Relaxed point defects in ZnGeN2 (Pna21)

Each is one defect in a periodic cell, named by the atoms that it adds and removes. Nearby atoms may have rearranged, and its site needn't be the most stable one. Unless it was free, the lattice is the bulk crystal's, which may come from another functional.

One N vacancy (Ge32N63Zn32, net moment 1 μB), relaxed in r2SCAN:
127
Lattice="0 6.4247 -10.3753 0 0 -20.7507 -10.8934 -12.8493 10.3753" pbc="T T T"
Ge -0.35 5.735 -28.466
N -0.385 5.675 -26.568
Ge -2.311 2.404 -25.938
N -2.372 2.506 -24.079
Zn -0.458 2.411 -23.372
Ge -5.86 -0.806 -23.339
Zn -3.178 0.799 -23.344
Ge -0.419 5.618 -23.332
N -5.804 -0.705 -21.479
N -0.362 5.726 -21.472
N -0.551 2.35 -21.361
N -3.256 0.902 -21.307
Ge -7.746 -4.025 -20.761
Ge -2.305 2.412 -20.769
Zn -4.975 -2.402 -20.748
Zn -2.233 -0.787 -20.73
N -7.838 -3.952 -18.887
N -2.342 2.492 -18.896
N -4.903 -2.31 -18.709
N -2.153 -0.882 -18.694
Zn -5.896 -4.011 -18.161
Ge -5.861 -0.81 -18.152
Zn -3.176 0.786 -18.158
Zn -0.47 2.411 -18.152
Ge -0.421 5.612 -18.158
Zn -8.602 -5.643 -18.129
Ge -3.116 -2.388 -18.149
N -3.091 -2.509 -16.29
N -5.81 -0.71 -16.292
N -0.359 5.703 -16.299
N -8.721 -5.535 -16.118
N -5.99 -4.122 -16.123
N -3.262 0.897 -16.116
N -0.53 2.283 -16.131
Zn -7.714 -7.239 -15.555
Ge -5.031 -5.623 -15.561
Ge -7.759 -4.024 -15.556
Zn -4.995 -2.417 -15.565
Ge -2.31 2.397 -15.558
Zn -10.434 -8.862 -15.547
Zn -2.288 -0.809 -15.541
N -5.087 -5.718 -13.701
N -7.815 -3.924 -13.698
N -2.357 2.508 -13.699
N -10.354 -8.732 -13.513
N -7.634 -7.326 -13.522
N -4.919 -2.312 -13.527
N -2.197 -0.899 -13.504
Ge -8.584 -8.832 -12.96
Zn -8.622 -5.627 -12.956
Zn -5.904 -4.014 -12.97
Ge -3.147 -2.407 -12.962
Ge -5.867 -0.806 -12.966
Zn -3.18 0.806 -12.964
Zn -0.453 2.423 -12.951
Ge -0.411 5.633 -12.953
N -8.523 -8.928 -11.099
N -3.101 -2.5 -11.101
N -5.807 -0.702 -11.105
N -0.342 5.754 -11.098
N -8.702 -5.523 -10.922
N -5.983 -4.114 -10.931
N -3.253 0.91 -10.926
N -0.526 2.326 -10.917
Zn -10.441 -8.836 -10.392
Zn -7.71 -7.225 -10.375
Ge -5.027 -5.617 -10.372
Ge -7.755 -4.015 -10.37
Zn -5.001 -2.411 -10.379
Zn -2.27 -0.798 -10.381
Ge -2.301 2.416 -10.366
Ge -10.462 -11.981 -10.308
N -5.088 -5.719 -8.51
N -7.811 -3.918 -8.509
N -2.361 2.51 -8.506
N -10.364 -8.761 -8.342
N -7.637 -7.342 -8.337
N -4.915 -2.317 -8.339
N -2.193 -0.907 -8.341
Ge -8.59 -8.843 -7.778
Zn -8.625 -5.629 -7.784
Zn -5.906 -4.018 -7.779
Ge -3.138 -2.413 -7.781
Ge -5.865 -0.807 -7.78
Zn -3.178 0.804 -7.784
Zn -0.454 2.433 -7.782
N -8.536 -8.94 -5.919
N -3.079 -2.513 -5.921
N -5.811 -0.712 -5.92
N -8.702 -5.528 -5.748
N -5.979 -4.116 -5.743
N -3.26 0.896 -5.747
N -0.537 2.299 -5.746
Zn -10.441 -8.846 -5.182
Zn -7.716 -7.231 -5.191
Ge -5.033 -5.621 -5.182
Ge -7.751 -4.021 -5.185
Zn -4.988 -2.415 -5.187
Zn -2.265 -0.803 -5.187
Ge -10.489 -12.073 -5.149
N -10.531 -12.132 -3.294
N -5.088 -5.717 -3.321
N -7.804 -3.916 -3.325
N -7.637 -7.333 -3.156
N -2.184 -0.896 -3.151
N -10.362 -8.73 -3.15
N -4.906 -2.309 -3.149
Ge -8.591 -8.832 -2.589
Zn -8.628 -5.625 -2.611
Zn -5.899 -4.01 -2.592
Ge -3.132 -2.399 -2.586
N -8.533 -8.929 -0.729
N -3.07 -2.492 -0.725
N -8.682 -5.517 -0.593
N -5.967 -4.102 -0.548
Ge -10.476 -12.036 0.008
Zn -10.443 -8.799 0.022
Zn -7.723 -7.216 -0.017
Ge -5.026 -5.615 0.002
N -10.533 -12.148 1.869
N -5.089 -5.72 1.864
N -7.654 -7.321 2.033
N -10.367 -8.706 2.059
Ge -8.601 -8.836 2.6
N -8.529 -8.935 4.46
Ge -10.477 -12.053 5.182
N -10.531 -12.141 7.037
